Relaxed surfaces of NaCo3O6 (C2/m)

Miller indices refer to the conventional cell with roughly a = 4.8 Å, b = 8.4 Å, c = 5.7 Å, beta = 106.2°. A slab's termination, or an adsorbate's site, needn't be the most stable one. Unless it was free, the lattice is the bulk crystal's, which may come from another functional.

A (001) slab with Co3O6 beyond the crystal's formula (9 Co, 2 Na and 18 O atoms, net moment 2.9 μB), relaxed in PBEsol:
29
Lattice="4.8245 0 0 -2.4122 4.1727 0 0 0 27.9021" pbc="T T F"
O 0.76 0 7.461
O 3.173 1.391 7.453
O 0.761 2.782 7.453
Co 2.374 0 8.355
Co -0.047 1.396 8.355
Co 2.366 2.777 8.355
O 3.987 0 9.328
O 1.558 1.381 9.328
O -0.854 2.791 9.328
Na 0.762 0 11.152
O 2.356 0 13.014
O -0.037 1.38 12.998
O 2.375 2.793 12.998
Co 3.976 0 13.951
Co 1.564 1.404 13.951
Co -0.848 2.768 13.951
O 0.772 0 14.888
O 3.165 1.38 14.904
O 0.753 2.793 14.904
Na 2.366 0 16.75
O 3.965 0 18.574
O 1.57 1.381 18.574
O -0.842 2.791 18.574
Co 0.754 0 19.547
Co 3.175 1.396 19.547
Co 0.762 2.777 19.547
O 2.368 0 20.441
O -0.045 1.391 20.449
O 2.367 2.782 20.449

A (001) slab (12 Co, 4 Na and 24 O atoms), relaxed in PBEsol:
40
Lattice="4.8245 0 0 0 8.3453 0 0 0 25.9923" pbc="T T F"
Na 1.608 4.173 7.703
O 0.78 2.794 9.245
O 0.78 5.551 9.245
O 0.761 0 9.258
O 3.179 1.4 9.252
O 3.193 4.173 9.269
O 3.179 6.945 9.252
Co 2.377 0 10.166
Co 4.786 1.395 10.177
Co 2.384 2.765 10.225
Co 4.802 4.173 10.234
Co 2.384 5.581 10.225
Co 4.786 6.951 10.177
O 4 0 11.122
O 1.564 1.371 11.144
O 1.564 6.974 11.144
O 3.987 2.785 11.163
O 1.589 4.173 11.164
O 3.987 5.56 11.163
Na 0.758 0 12.98
Na 3.191 4.173 13.013
O 2.361 0 14.828
O 4.787 1.388 14.83
O 2.386 2.801 14.849
O 2.386 5.544 14.849
O 4.787 6.958 14.83
O 4.775 4.173 14.871
Co 3.972 0 15.759
Co 1.566 1.408 15.768
Co 3.989 2.778 15.816
Co 1.573 4.173 15.827
Co 3.989 5.567 15.816
Co 1.566 6.937 15.768
O 0.757 0 16.724
O 3.169 1.379 16.748
O 0.771 2.772 16.741
O 3.189 4.173 16.735
O 0.771 5.573 16.741
O 3.169 6.967 16.748
Na 2.342 0 18.29

A (001) slab with Na2O4 beyond the crystal's formula (12 Co, 6 Na and 28 O atoms), relaxed in PBEsol:
46
Lattice="4.8245 0 0 0 8.3453 0 0 0 33.445" pbc="T T F"
O 0.947 0 9.634
O 2.209 0 9.649
Na 3.999 0 11.311
Na 1.595 4.173 11.434
O 0.766 0 13.004
O 3.193 1.386 12.979
O 0.78 2.785 12.979
O 3.192 4.173 12.994
O 0.78 5.561 12.979
O 3.193 6.959 12.979
Co 2.384 0 13.95
Co 4.795 1.401 13.954
Co 2.388 2.767 13.958
Co 4.8 4.173 13.961
Co 2.388 5.578 13.958
Co 4.795 6.944 13.954
O 4.003 0 14.884
O 1.575 1.38 14.898
O 3.988 2.793 14.901
O 1.595 4.173 14.883
O 3.988 5.552 14.901
O 1.575 6.966 14.898
Na 0.767 0 16.737
Na 3.179 4.173 16.737
O 2.356 0 18.59
O 4.784 1.38 18.576
O 2.37 2.793 18.573
O 4.764 4.173 18.592
O 2.37 5.552 18.573
O 4.784 6.966 18.576
Co 3.974 0 19.524
Co 1.563 1.401 19.52
Co 3.97 2.767 19.516
Co 1.558 4.173 19.513
Co 3.97 5.579 19.516
Co 1.563 6.944 19.52
O 0.768 0 20.469
O 3.165 1.386 20.495
O 0.754 2.785 20.495
O 3.167 4.173 20.481
O 0.754 5.561 20.495
O 3.165 6.959 20.495
Na 4.764 4.173 22.04
Na 2.359 0 22.163
O 0.586 0 23.836
O 4.148 0 23.826
